Relaxed structures from a DFT study of O at the Σ3 (111)[1-10] symmetric tilt grain boundary in bcc W

They can include metastable forms and reference structures, such as a clean host or a free molecule. Learned potentials proposed many of the starting structures, and made any amorphous part.

A periodic cell (1 O and 128 W atoms), relaxed in r2SCAN:
129
Lattice="12.676 0 0 0 12.676 0 0 0 12.676" pbc="T T T"
W 0.001 3.167 0.003
W 3.166 3.159 0.005
W 6.365 3.154 0.028
W 9.516 3.165 0.003
W 0.001 6.336 0.003
W 3.167 6.344 0.005
W 6.365 6.349 0.029
W 9.516 6.339 0.003
W 3.173 9.51 0.004
W 6.345 9.509 0.003
W 9.51 9.507 0
W 12.671 9.508 0.007
W 3.173 12.668 0.004
W 6.345 12.671 0.003
W 9.51 12.673 0.001
W 12.671 12.67 0.007
W 1.585 1.579 1.588
W 4.757 1.579 1.589
W 7.934 1.575 1.588
W 11.095 1.581 1.586
W 1.59 4.752 1.591
W 4.76 4.751 1.609
W 7.937 4.752 1.593
W 11.098 4.751 1.585
W 1.585 7.924 1.587
W 4.758 7.924 1.589
W 7.934 7.928 1.587
W 11.096 7.923 1.586
W 1.585 11.09 1.587
W 4.757 11.089 1.587
W 7.925 11.09 1.585
W 11.093 11.09 1.585
W 0.004 3.166 3.168
W 3.173 3.165 3.168
W 6.348 3.163 3.168
W 9.516 3.165 3.168
W 0.004 6.337 3.168
W 3.173 6.338 3.168
W 6.349 6.34 3.168
W 9.516 6.338 3.168
W 0.004 9.506 3.168
W 3.173 9.508 3.168
W 6.344 9.508 3.168
W 9.513 9.506 3.168
W 0.004 12.673 3.168
W 3.172 12.671 3.168
W 6.344 12.671 3.168
W 9.512 12.673 3.168
W 1.585 1.579 4.749
W 4.757 1.579 4.747
W 7.934 1.575 4.75
W 1.589 4.751 4.745
W 4.759 4.751 4.728
W 7.937 4.751 4.743
W 1.585 7.924 4.749
W 4.758 7.924 4.747
W 7.935 7.929 4.749
W 1.586 11.089 4.749
W 4.758 11.089 4.75
W 11.095 1.581 4.75
W 11.098 4.752 4.752
W 11.096 7.922 4.75
W 7.926 11.09 4.752
W 11.094 11.09 4.751
W 0.001 3.166 6.333
W 3.167 3.159 6.332
W 6.365 3.154 6.308
W 9.516 3.165 6.333
W 0.001 6.337 6.333
W 3.167 6.343 6.331
W 6.366 6.348 6.307
W 9.516 6.339 6.333
W 3.173 9.51 6.333
W 6.345 9.509 6.333
W 9.51 9.507 6.336
W 12.671 9.508 6.329
W 3.173 12.669 6.333
W 6.345 12.671 6.333
W 9.51 12.673 6.335
W 12.671 12.671 6.329
W 4.818 4.753 7.756
W 1.565 1.551 7.907
W 4.763 1.577 7.913
W 7.93 1.578 7.921
W 11.09 1.579 7.919
W 1.537 4.752 7.897
W 7.937 4.752 7.917
W 11.089 4.752 7.923
W 4.763 7.926 7.913
W 7.93 7.925 7.92
W 11.09 7.924 7.919
W 1.565 7.952 7.908
W 1.582 11.09 7.917
W 4.758 11.09 7.92
W 7.926 11.089 7.92
W 11.09 11.089 7.919
W 3.113 2.988 9.508
W 6.392 3.144 9.506
W 9.516 3.168 9.506
W 12.67 3.163 9.506
O 3.945 4.75 9.506
W 9.517 6.335 9.506
W 12.67 6.34 9.506
W 6.393 6.359 9.506
W 3.114 6.514 9.506
W 3.17 9.533 9.506
W 6.342 9.512 9.506
W 9.509 9.506 9.506
W 12.668 9.515 9.506
W 3.17 12.646 9.506
W 6.341 12.667 9.506
W 9.509 12.673 9.506
W 12.668 12.665 9.507
W 1.565 1.551 11.105
W 4.763 1.576 11.099
W 7.93 1.578 11.092
W 11.09 1.579 11.094
W 1.537 4.751 11.116
W 7.937 4.752 11.095
W 11.089 4.752 11.09
W 4.763 7.928 11.099
W 7.93 7.924 11.092
W 11.09 7.924 11.094
W 1.565 7.951 11.104
W 1.582 11.089 11.095
W 4.758 11.09 11.093
W 7.926 11.089 11.092
W 11.09 11.09 11.093
W 4.817 4.752 11.256

A periodic cell (1 O and 128 W atoms), relaxed in r2SCAN:
129
Lattice="12.676 0 0 0 12.676 0 0 0 12.676" pbc="T T T"
W 3.172 0.001 0.004
W 0.011 3.16 0.002
W 3.172 3.169 0.004
W 6.333 3.16 0.002
W 0.007 6.337 0
W 3.172 6.337 0.003
W 6.337 6.337 0.001
W 0.007 9.509 0.002
W 3.172 9.508 0.003
W 6.337 9.509 0.003
W 0.004 12.675 0.005
W 6.34 12.675 0.003
W 9.51 12.673 0.005
W 1.59 1.584 1.589
W 4.754 1.584 1.589
W 7.923 1.579 1.587
W 11.098 1.579 1.587
W 1.591 4.75 1.586
W 7.912 4.73 1.56
W 11.108 4.73 1.56
W 4.753 4.75 1.586
W 1.594 7.922 1.586
W 4.751 7.922 1.586
W 7.918 7.928 1.584
W 11.103 7.928 1.584
W 1.591 11.1 1.582
W 4.753 11.099 1.582
W 7.925 11.094 1.586
W 11.095 11.094 1.586
W 9.511 6.276 3.004
W 0.007 0.005 3.172
W 3.172 0.005 3.173
W 6.337 0.004 3.172
W 9.51 0.005 3.176
W 0.007 3.165 3.175
W 3.172 3.169 3.173
W 6.337 3.165 3.174
W 9.51 3.158 3.171
W 0.01 6.332 3.167
W 3.172 6.337 3.172
W 6.335 6.331 3.167
W 0.034 9.529 3.161
W 3.172 9.513 3.17
W 6.311 9.529 3.161
W 9.51 9.557 3.152
W 1.588 1.586 4.759
W 4.756 1.586 4.76
W 7.926 1.578 4.759
W 11.094 1.578 4.76
W 7.902 4.702 4.759
W 11.118 4.703 4.759
W 1.595 4.754 4.76
W 4.749 4.754 4.759
O 9.511 7.136 4.759
W 1.616 7.924 4.759
W 4.728 7.925 4.76
W 7.75 7.982 4.761
W 11.27 7.982 4.758
W 1.597 11.102 4.759
W 4.747 11.102 4.76
W 7.922 11.101 4.76
W 11.098 11.101 4.759
W 0.007 0.004 6.347
W 3.172 0.005 6.346
W 6.338 0.004 6.346
W 9.51 0.005 6.343
W 0.007 3.165 6.345
W 3.172 3.169 6.345
W 6.337 3.165 6.345
W 9.51 3.158 6.347
W 3.173 6.337 6.346
W 3.172 9.513 6.349
W 0.009 6.331 6.352
W 6.335 6.331 6.352
W 0.033 9.529 6.358
W 6.31 9.529 6.357
W 9.51 9.557 6.367
W 9.508 6.277 6.514
W 1.589 1.585 7.93
W 4.755 1.584 7.93
W 7.922 1.578 7.932
W 11.097 1.579 7.932
W 4.753 4.75 7.932
W 1.591 4.751 7.933
W 1.593 7.922 7.932
W 4.751 7.922 7.933
W 7.917 7.927 7.935
W 11.102 7.928 7.934
W 1.591 11.099 7.936
W 4.753 11.099 7.936
W 7.925 11.094 7.933
W 11.095 11.094 7.933
W 7.912 4.73 7.959
W 11.108 4.73 7.958
W 0.004 -0.001 9.515
W 3.172 0.001 9.514
W 0.01 3.16 9.516
W 3.172 3.168 9.514
W 6.333 3.16 9.516
W 9.51 3.158 9.522
W 0.007 6.337 9.518
W 3.172 6.336 9.515
W 6.337 6.337 9.519
W 9.51 6.335 9.54
W 0.007 9.509 9.517
W 3.172 9.508 9.516
W 6.337 9.509 9.516
W 9.51 9.505 9.521
W 6.34 12.675 9.514
W 9.51 12.673 9.514
W 1.589 1.582 11.098
W 4.755 1.582 11.097
W 7.923 1.579 11.098
W 11.097 1.578 11.097
W 7.921 4.745 11.098
W 11.099 4.746 11.097
W 1.591 4.751 11.098
W 4.753 4.751 11.097
W 1.59 7.923 11.097
W 4.754 7.922 11.098
W 7.924 7.922 11.097
W 11.097 7.922 11.097
W 1.589 11.091 11.097
W 4.755 11.09 11.098
W 7.924 11.09 11.098
W 11.096 11.09 11.097
W 9.51 3.157 12.673
W 9.51 6.335 12.655
W 9.51 9.505 12.674

A periodic cell (1 O and 127 W atoms), relaxed in r2SCAN:
128
Lattice="12.676 0 0 0 12.676 0 0 0 12.676" pbc="T T T"
W 11.146 1.55 1.549
W 11.146 11.121 1.55
W 1.579 1.576 1.575
W 4.755 1.583 1.583
W 7.916 1.588 1.588
W 11.096 4.747 1.58
W 1.59 4.758 1.583
W 4.755 4.751 1.581
W 7.928 4.751 1.58
W 1.591 7.915 1.583
W 4.756 7.921 1.581
W 7.929 7.922 1.58
W 11.096 7.925 1.581
W 1.578 11.098 1.575
W 4.754 11.089 1.582
W 7.915 11.084 1.587
W 0 3.157 3.156
W 3.162 3.161 3.161
W 6.337 3.169 3.169
W 9.52 3.157 3.155
W 0.005 6.336 3.167
W 3.177 6.336 3.168
W 6.346 6.336 3.166
W 9.515 6.336 3.165
W 0 9.515 3.156
W 3.163 9.511 3.161
W 6.337 9.503 3.17
W 9.52 9.516 3.155
W 0.035 12.674 3.173
W 3.171 12.674 3.163
W 6.338 12.674 3.169
W 9.521 12.674 3.157
W 7.929 1.581 4.75
W 11.095 1.582 4.746
W 11.098 4.749 4.748
W 1.588 4.751 4.75
W 4.758 4.751 4.75
W 7.929 4.75 4.749
W 1.588 7.921 4.75
W 7.929 7.922 4.75
W 11.098 7.924 4.748
W 7.929 11.091 4.749
W 11.096 11.09 4.746
W 1.59 1.585 4.757
W 4.755 1.582 4.751
W 4.756 7.922 4.75
W 1.591 11.088 4.757
W 4.755 11.091 4.75
W 0.005 3.169 6.335
W 3.178 3.17 6.335
W 6.346 3.166 6.335
W 9.514 3.167 6.335
W 0 6.336 6.335
W 3.167 6.336 6.335
W 6.34 6.336 6.335
W 9.505 6.336 6.335
W 0.006 9.503 6.335
W 3.178 9.502 6.335
W 6.346 9.506 6.335
W 9.514 9.506 6.335
W 0.004 12.674 6.335
W 3.175 12.675 6.336
W 6.344 12.674 6.335
W 9.514 12.674 6.335
W 1.591 1.585 7.914
W 4.756 1.582 7.921
W 7.93 1.581 7.92
W 11.097 1.582 7.924
W 11.097 4.749 7.923
W 1.587 4.751 7.92
W 4.757 4.752 7.92
W 7.929 4.75 7.921
W 1.588 7.921 7.92
W 4.757 7.921 7.92
W 7.929 7.922 7.921
W 11.098 7.923 7.922
W 1.59 11.088 7.914
W 4.755 11.09 7.92
W 7.93 11.092 7.921
W 11.096 11.091 7.924
W -0.001 3.158 9.514
W 3.162 3.161 9.509
W 6.337 3.17 9.501
W 9.52 3.156 9.515
W 0.006 6.336 9.503
W 3.177 6.336 9.501
W 6.346 6.336 9.505
W 9.515 6.336 9.505
W 0 9.515 9.514
W 3.162 9.511 9.51
W 6.337 9.503 9.501
W 9.52 9.516 9.515
W 0.036 12.674 9.497
W 3.171 12.674 9.507
W 6.339 12.674 9.501
W 9.521 12.674 9.513
W 11.147 1.549 11.121
W 1.579 1.578 11.095
W 4.755 1.583 11.088
W 7.916 1.588 11.083
W 11.096 4.747 11.089
W 1.59 4.758 11.087
W 4.756 4.751 11.089
W 7.929 4.75 11.09
W 1.59 7.915 11.087
W 4.755 7.921 11.089
W 7.929 7.922 11.09
W 11.096 7.925 11.089
W 1.58 11.096 11.096
W 4.756 11.09 11.088
W 7.916 11.084 11.083
W 11.148 11.123 11.12
W 3.127 -0.001 12.672
O 11.397 0 12.672
W 0.036 3.176 12.673
W 3.172 3.164 12.673
W 6.339 3.169 12.673
W 9.52 3.158 12.673
W 0.005 6.336 12.673
W 3.176 6.336 12.673
W 6.344 6.336 12.673
W 9.514 6.336 12.673
W 0.035 9.496 12.673
W 3.172 9.508 12.673
W 6.34 9.503 12.673
W 9.521 9.514 12.673
W 6.295 12.674 12.673
W 9.351 12.673 12.674

A periodic cell (1 O and 120 W atoms), relaxed in r2SCAN with the first 20 atoms held:
121
Lattice="8.9633 0 0 4.4816 7.7624 0 0 0 28.1601" pbc="T T T"
W 0 0 0
W 4.482 0 0
W 2.241 3.881 0
W 6.722 3.881 0
W 4.482 2.587 1.243
W 8.963 2.587 1.243
W 6.722 6.469 1.243
W 11.204 6.469 1.243
W 2.241 1.294 1.998
W 6.722 1.294 1.998
W 4.482 5.175 1.998
W 8.963 5.175 1.998
W 2.241 1.294 26.162
W 6.722 1.294 26.162
W 4.482 5.175 26.162
W 8.963 5.175 26.162
W 4.482 2.587 26.917
W 8.963 2.587 26.917
W 6.722 6.469 26.917
W 11.204 6.469 26.917
W 0.001 0 2.899
W 4.482 -0.001 2.899
W 2.241 3.88 2.898
W 6.723 3.88 2.9
W 4.482 2.586 3.859
W 8.963 2.586 3.858
W 6.722 6.468 3.859
W 11.204 6.467 3.857
W 2.242 1.291 4.746
W 6.722 1.291 4.745
W 4.481 5.173 4.745
W 8.964 5.173 4.745
W 2.24 3.878 5.654
W 6.723 3.878 5.653
W 4.482 7.76 5.655
W 8.964 7.759 5.654
W 4.483 2.587 6.584
W 8.963 2.586 6.584
W 6.722 6.465 6.583
W 11.204 6.467 6.586
W 2.24 1.292 7.488
W 6.722 1.293 7.489
W 4.483 5.172 7.485
W 8.962 5.172 7.489
W 4.479 0 8.415
W 8.962 -0.001 8.416
W 2.24 3.88 8.416
W 6.723 3.88 8.417
W 4.479 2.586 9.326
W 8.965 2.584 9.326
W 6.721 6.468 9.326
W 11.203 6.466 9.323
W 2.239 1.291 10.215
W 6.718 1.28 10.215
W 4.472 5.177 10.212
W 8.971 5.181 10.215
W 2.241 3.88 11.175
W 6.729 3.874 11.155
W 4.48 7.758 11.175
W 8.963 7.759 11.169
W 4.481 2.589 12.077
W 8.959 2.585 12.069
W 6.717 6.463 12.076
W 11.178 6.479 12.111
W 2.226 1.298 12.841
W 6.703 1.321 12.834
W 4.555 5.128 12.807
W 8.926 5.171 12.834
W 8.951 0.04 14.08
W 6.733 3.87 14.08
W 11.158 3.863 14.08
O 12.019 5.992 14.08
W 8.971 7.753 14.08
W 2.224 1.298 15.319
W 6.702 1.321 15.326
W 8.925 5.171 15.326
W 4.554 5.128 15.354
W 11.178 6.479 16.049
W 4.48 2.588 16.082
W 8.958 2.586 16.092
W 6.716 6.463 16.084
W 2.24 3.88 16.985
W 6.728 3.874 17.005
W 4.478 7.758 16.985
W 8.961 7.759 16.991
W 2.239 1.291 17.945
W 6.718 1.279 17.945
W 4.471 5.177 17.948
W 8.97 5.181 17.945
W 4.478 2.585 18.834
W 8.964 2.584 18.833
W 6.719 6.468 18.834
W 11.203 6.466 18.837
W 4.479 0 19.745
W 2.239 3.88 19.744
W 6.722 3.88 19.742
W 13.443 7.762 19.744
W 2.24 1.292 20.672
W 6.722 1.293 20.67
W 4.483 5.172 20.674
W 8.961 5.172 20.671
W 4.481 2.586 21.576
W 8.962 2.586 21.576
W 6.721 6.465 21.577
W 11.204 6.466 21.574
W 2.24 3.878 22.506
W 6.722 3.878 22.507
W 4.481 7.76 22.505
W 8.963 7.759 22.506
W 2.241 1.291 23.414
W 6.722 1.291 23.415
W 4.481 5.173 23.415
W 8.963 5.173 23.415
W 4.481 2.586 24.301
W 8.963 2.586 24.302
W 6.722 6.468 24.301
W 11.204 6.467 24.303
W 0 0 25.261
W 4.481 0 25.261
W 2.241 3.88 25.261
W 6.722 3.881 25.26

A periodic cell (1 O and 120 W atoms), relaxed in r2SCAN with the first 20 atoms held:
121
Lattice="8.9633 0 0 4.4816 7.7624 0 0 0 28.1601" pbc="T T T"
W 0 0 0
W 4.482 0 0
W 2.241 3.881 0
W 6.722 3.881 0
W 4.482 2.587 1.243
W 8.963 2.587 1.243
W 6.722 6.469 1.243
W 11.204 6.469 1.243
W 2.241 1.294 1.998
W 6.722 1.294 1.998
W 4.482 5.175 1.998
W 8.963 5.175 1.998
W 2.241 1.294 26.162
W 6.722 1.294 26.162
W 4.482 5.175 26.162
W 8.963 5.175 26.162
W 4.482 2.587 26.917
W 8.963 2.587 26.917
W 6.722 6.469 26.917
W 11.204 6.469 26.917
W 2.241 3.88 2.898
W 6.723 3.879 2.898
W 4.482 7.761 2.898
W 8.964 7.761 2.898
W 4.482 2.583 3.859
W 8.964 2.584 3.859
W 6.723 6.465 3.857
W 11.204 6.465 3.859
W 2.241 1.29 4.743
W 6.723 1.289 4.744
W 4.482 5.17 4.742
W 8.964 5.17 4.743
W 2.242 3.874 5.655
W 6.724 3.875 5.654
W 4.483 7.755 5.654
W 8.964 7.755 5.654
W 4.482 2.581 6.584
W 8.965 2.581 6.584
W 6.723 6.462 6.584
W 11.205 6.461 6.583
W 2.242 1.289 7.492
W 6.723 1.285 7.487
W 4.48 5.165 7.491
W 8.968 5.165 7.491
W 2.243 3.873 8.42
W 6.723 3.874 8.414
W 4.483 7.755 8.413
W 8.965 7.755 8.413
W 4.482 2.578 9.328
W 8.966 2.578 9.328
W 6.724 6.46 9.312
W 11.206 6.457 9.329
W 2.243 1.274 10.223
W 6.724 1.281 10.205
W 4.489 5.167 10.222
W 8.959 5.167 10.222
W 2.243 3.864 11.174
W 6.725 3.861 11.167
W 4.483 7.752 11.163
W 8.966 7.752 11.163
W 4.476 2.577 12.072
W 8.973 2.577 12.072
W 6.724 6.442 12.072
W 11.206 6.441 12.068
W 6.725 1.28 12.822
W 2.243 1.285 12.885
W 4.476 5.157 12.866
W 8.973 5.156 12.867
W 8.996 7.743 14.032
W 13.415 7.743 14.031
W 6.724 3.841 14.053
W 2.242 3.852 14.075
W 6.724 6.423 14.803
W 6.722 1.269 15.324
W 2.241 1.35 15.378
W 4.43 5.12 15.376
W 9.016 5.121 15.377
W 4.496 2.571 16.09
W 8.95 2.571 16.09
W 11.205 6.473 16.095
O 6.723 7.394 16.8
W 4.499 7.721 16.939
W 8.946 7.721 16.939
W 2.242 3.877 17.005
W 6.723 3.902 16.953
W 6.723 1.29 17.941
W 2.241 1.373 18.022
W 4.471 5.145 17.962
W 8.975 5.144 17.962
W 4.491 2.576 18.838
W 8.956 2.576 18.837
W 6.723 6.444 18.802
W 11.205 6.477 18.835
W 6.723 3.89 19.738
W 4.482 7.759 19.733
W 8.964 7.758 19.733
W 11.205 3.897 19.762
W 2.242 1.297 20.678
W 6.723 1.292 20.667
W 4.484 5.176 20.671
W 8.962 5.176 20.671
W 4.486 2.587 21.581
W 8.96 2.587 21.581
W 6.723 6.468 21.564
W 11.205 6.474 21.58
W 4.482 -0.001 22.503
W 2.241 3.883 22.507
W 6.723 3.882 22.503
W 4.482 7.761 22.503
W 2.241 1.292 23.423
W 6.722 1.294 23.414
W 4.484 5.175 23.417
W 8.962 5.176 23.417
W 4.483 2.588 24.302
W 8.963 2.588 24.302
W 6.722 6.472 24.302
W 11.204 6.469 24.301
W 4.483 0 25.261
W 8.962 0 25.261
W 2.241 3.88 25.264
W 6.723 3.882 25.262

A periodic cell (1 O and 120 W atoms), relaxed in r2SCAN with the first 20 atoms held:
121
Lattice="8.9633 0 0 4.4816 7.7624 0 0 0 28.1601" pbc="T T T"
W 0 0 0
W 4.482 0 0
W 2.241 3.881 0
W 6.722 3.881 0
W 4.482 2.587 1.243
W 8.963 2.587 1.243
W 6.722 6.469 1.243
W 11.204 6.469 1.243
W 2.241 1.294 1.998
W 6.722 1.294 1.998
W 4.482 5.175 1.998
W 8.963 5.175 1.998
W 2.241 1.294 26.162
W 6.722 1.294 26.162
W 4.482 5.175 26.162
W 8.963 5.175 26.162
W 4.482 2.587 26.917
W 8.963 2.587 26.917
W 6.722 6.469 26.917
W 11.204 6.469 26.917
W 2.249 3.876 2.892
W 6.731 3.877 2.894
W 4.489 7.758 2.891
W 8.971 7.756 2.894
W 4.498 2.576 3.853
W 8.978 2.578 3.853
W 6.737 6.458 3.853
W 11.219 6.458 3.854
W 2.26 1.279 4.734
W 6.744 1.279 4.733
W 4.502 5.163 4.734
W 8.984 5.16 4.737
W 2.267 3.862 5.64
W 6.749 3.862 5.644
W 4.509 7.744 5.645
W 8.99 7.744 5.644
W 4.514 2.567 6.561
W 8.996 2.568 6.573
W 6.757 6.447 6.572
W 11.236 6.448 6.573
W 2.278 1.271 7.475
W 6.763 1.268 7.477
W 4.517 5.151 7.474
W 9 5.151 7.476
W 2.28 3.857 8.394
W 6.769 3.858 8.398
W 4.533 7.731 8.397
W 9.005 7.731 8.398
W 4.53 2.557 9.293
W 9.014 2.56 9.318
W 6.764 6.441 9.312
W 11.251 6.434 9.317
W 2.286 1.25 10.193
W 6.816 1.236 10.175
W 4.539 5.152 10.192
W 8.995 5.153 10.207
W 2.246 3.874 11.137
W 6.792 3.857 11.15
W 9.016 7.707 11.149
W 4.544 7.723 11.172
W 4.714 2.448 11.903
W 8.982 2.566 12.076
W 6.738 6.454 12.117
W 11.227 6.455 12.076
W 6.8 1.244 12.84
W 2.292 1.301 12.815
W 4.496 5.119 12.813
W 8.984 5.158 12.844
O 3.237 3.299 12.878
W 4.482 0.032 14.099
W 6.691 3.859 14.101
W 4.484 7.757 14.088
W 11.036 3.974 14.328
W 2.171 1.298 15.329
W 6.667 1.321 15.338
W 4.437 5.224 15.328
W 8.861 5.229 15.348
W 4.421 2.618 16.106
W 8.897 2.615 16.123
W 6.663 6.497 16.113
W 11.143 6.505 16.123
W 4.423 0.034 17.009
W 8.902 0.031 17.004
W 6.66 3.909 17.01
W 11.143 3.913 17.043
W 2.191 1.319 17.964
W 6.668 1.322 17.965
W 4.432 5.201 17.963
W 8.906 5.204 17.974
W 4.433 2.612 18.854
W 8.913 2.61 18.854
W 6.672 6.495 18.852
W 11.157 6.496 18.854
W 4.438 0.023 19.759
W 8.92 0.023 19.758
W 6.679 3.905 19.759
W 11.161 3.904 19.764
W 2.203 1.311 20.686
W 6.685 1.313 20.686
W 4.445 5.195 20.686
W 8.926 5.194 20.687
W 4.45 2.603 21.586
W 8.931 2.603 21.588
W 6.69 6.485 21.589
W 11.172 6.485 21.588
W 4.456 0.011 22.517
W 8.938 0.011 22.516
W 6.697 3.892 22.517
W 11.178 3.893 22.518
W 2.221 1.303 23.423
W 6.702 1.303 23.422
W 4.462 5.184 23.423
W 8.943 5.184 23.424
W 4.467 2.595 24.307
W 8.948 2.594 24.307
W 6.707 6.476 24.306
W 11.189 6.476 24.307
W 4.474 0.004 25.267
W 8.955 0.004 25.267
W 6.714 3.885 25.267
W 11.196 3.885 25.268

A periodic cell (1 O and 119 W atoms), relaxed in r2SCAN with the first 20 atoms held:
120
Lattice="8.9633 0 0 4.4816 7.7624 0 0 0 28.1601" pbc="T T T"
W 0 0 0
W 4.482 0 0
W 2.241 3.881 0
W 6.722 3.881 0
W 4.482 2.587 1.243
W 8.963 2.587 1.243
W 6.722 6.469 1.243
W 11.204 6.469 1.243
W 2.241 1.294 1.998
W 6.722 1.294 1.998
W 4.482 5.175 1.998
W 8.963 5.175 1.998
W 2.241 1.294 26.162
W 6.722 1.294 26.162
W 4.482 5.175 26.162
W 8.963 5.175 26.162
W 4.482 2.587 26.917
W 8.963 2.587 26.917
W 6.722 6.469 26.917
W 11.204 6.469 26.917
W 0.009 0.004 2.918
W 4.489 0.003 2.917
W 2.249 3.885 2.918
W 6.731 3.885 2.915
W 4.497 2.595 3.871
W 8.977 2.594 3.872
W 6.736 6.475 3.873
W 11.219 6.475 3.874
W 2.26 1.303 4.775
W 6.743 1.304 4.773
W 4.503 5.184 4.774
W 8.981 5.183 4.775
W 0.028 0.014 5.686
W 4.504 0.013 5.684
W 2.265 3.889 5.685
W 6.748 3.892 5.685
W 4.513 2.604 6.624
W 8.995 2.603 6.627
W 6.753 6.485 6.626
W 11.234 6.484 6.616
W 2.277 1.312 7.538
W 6.758 1.312 7.524
W 4.517 5.193 7.523
W 9 5.194 7.524
W 0.043 0.024 8.466
W 4.523 0.022 8.461
W 2.282 3.904 8.462
W 6.766 3.905 8.468
W 4.522 2.608 9.368
W 9.019 2.607 9.377
W 6.77 6.503 9.376
W 11.252 6.494 9.372
W 2.287 1.317 10.318
W 6.778 1.327 10.257
W 4.541 5.202 10.256
W 9.001 5.193 10.265
W 0.082 0.043 11.236
W 4.513 0.037 11.214
W 2.293 3.884 11.215
W 6.786 3.914 11.212
W 11.26 6.495 12.122
W 4.499 2.593 12.17
W 9.147 2.552 12.26
W 6.788 6.639 12.26
W 6.802 1.344 12.829
W 4.569 5.211 12.827
W 9.027 5.206 12.839
O 3.595 2.069 14.014
W 4.517 0.028 14.06
W 2.288 3.89 14.06
W 6.722 3.874 14.085
W 13.357 7.707 14.126
W 2.045 1.175 15.009
W 6.696 1.243 15.297
W 8.928 5.149 15.293
W 4.43 5.169 15.296
W 4.428 2.552 15.95
W 8.931 2.542 15.972
W 6.672 6.456 15.972
W 11.151 6.432 16.067
W 6.666 3.844 16.943
W 11.15 3.825 16.92
W 8.891 7.737 16.92
W 13.393 7.727 16.954
W 2.192 1.261 17.813
W 6.671 1.275 17.9
W 4.443 5.134 17.9
W 8.913 5.142 17.899
W 4.429 2.553 18.785
W 8.927 2.557 18.784
W 6.681 6.447 18.784
W 11.156 6.437 18.793
W 11.165 3.848 19.691
W 6.685 3.857 19.698
W 8.917 7.742 19.691
W 13.41 7.74 19.698
W 2.205 1.27 20.623
W 6.689 1.27 20.633
W 4.447 5.153 20.633
W 8.93 5.152 20.637
W 4.451 2.567 21.535
W 8.935 2.567 21.537
W 11.173 6.448 21.543
W 6.692 6.45 21.537
W 6.697 3.863 22.476
W 11.181 3.862 22.474
W 8.938 7.747 22.475
W 13.422 7.746 22.477
W 2.222 1.28 23.385
W 6.703 1.281 23.389
W 4.464 5.162 23.388
W 8.943 5.161 23.388
W 4.467 2.578 24.289
W 8.95 2.578 24.287
W 6.709 6.459 24.287
W 11.19 6.459 24.287
W 6.714 3.876 25.245
W 11.196 3.876 25.244
W 8.955 7.757 25.245
W 13.437 7.757 25.244

A periodic cell (1 O and 119 W atoms), relaxed in r2SCAN with the first 20 atoms held:
120
Lattice="8.9633 0 0 4.4816 7.7624 0 0 0 28.1601" pbc="T T T"
W 0 0 0
W 4.482 0 0
W 2.241 3.881 0
W 6.722 3.881 0
W 4.482 2.587 1.243
W 8.963 2.587 1.243
W 6.722 6.469 1.243
W 11.204 6.469 1.243
W 2.241 1.294 1.998
W 6.722 1.294 1.998
W 4.482 5.175 1.998
W 8.963 5.175 1.998
W 2.241 1.294 26.162
W 6.722 1.294 26.162
W 4.482 5.175 26.162
W 8.963 5.175 26.162
W 4.482 2.587 26.917
W 8.963 2.587 26.917
W 6.722 6.469 26.917
W 11.204 6.469 26.917
W 6.721 3.88 2.901
W 11.2 3.879 2.901
W 4.48 7.76 2.904
W 8.96 7.759 2.901
W 4.476 2.583 3.861
W 8.959 2.583 3.863
W 6.718 6.465 3.862
W 11.199 6.465 3.861
W 6.713 1.289 4.748
W 4.474 5.166 4.749
W 2.236 1.289 4.751
W 8.957 5.169 4.754
W 6.715 3.875 5.66
W 11.195 3.873 5.665
W 8.953 7.755 5.665
W 13.437 7.756 5.665
W 4.471 2.58 6.604
W 8.952 2.58 6.59
W 6.712 6.46 6.59
W 11.193 6.461 6.59
W 2.224 1.282 7.501
W 6.713 1.283 7.488
W 4.47 5.17 7.488
W 8.951 5.166 7.5
W 6.711 3.872 8.419
W 11.184 3.869 8.427
W 8.944 7.749 8.428
W 13.434 7.754 8.434
W 4.468 2.577 9.34
W 8.946 2.574 9.344
W 6.704 6.456 9.344
W 11.189 6.456 9.33
W 2.239 1.289 10.218
W 6.693 1.253 10.185
W 4.436 5.165 10.185
W 8.958 5.168 10.226
W 6.71 3.869 11.149
W 11.176 3.876 11.196
W 8.949 7.734 11.196
W 13.42 7.745 11.249
W 8.949 2.543 12.103
W 6.681 6.472 12.101
W 11.206 6.464 12.133
O 5.518 3.181 12.694
W 2.33 1.341 12.788
W 6.563 1.385 12.763
W 4.486 4.985 12.76
W 8.925 5.148 12.846
W 0.013 0.003 14.1
W 11.172 3.887 14.079
W 8.956 7.726 14.074
W 6.776 3.908 14.173
W 2.241 1.29 15.269
W 6.765 1.26 15.254
W 4.476 5.223 15.252
W 8.999 5.191 15.331
W 4.5 2.594 16.046
W 8.979 2.596 16.094
W 6.741 6.472 16.093
W 11.216 6.472 16.09
W 0.017 0.006 16.975
W 4.495 0.016 16.972
W 2.264 3.88 16.972
W 6.728 3.882 16.979
W 2.258 1.301 17.92
W 6.734 1.3 17.92
W 4.496 5.178 17.919
W 8.98 5.182 17.952
W 4.495 2.594 18.816
W 8.976 2.594 18.821
W 6.736 6.474 18.821
W 11.218 6.475 18.825
W 0.012 0.006 19.732
W 4.494 0.009 19.733
W 2.256 3.886 19.732
W 6.733 3.887 19.733
W 2.25 1.297 20.658
W 6.734 1.296 20.658
W 4.492 5.181 20.658
W 8.974 5.179 20.664
W 4.491 2.591 21.563
W 8.972 2.59 21.567
W 6.731 6.473 21.567
W 11.213 6.472 21.568
W 0.008 0.002 22.499
W 4.488 0.003 22.497
W 2.249 3.882 22.497
W 6.729 3.882 22.497
W 2.247 1.295 23.407
W 6.728 1.295 23.408
W 4.487 5.176 23.409
W 8.969 5.176 23.409
W 4.486 2.589 24.298
W 8.967 2.589 24.297
W 6.727 6.47 24.297
W 11.208 6.47 24.297
W 0.002 0.001 25.257
W 4.483 0.001 25.258
W 2.243 3.882 25.257
W 6.725 3.882 25.257
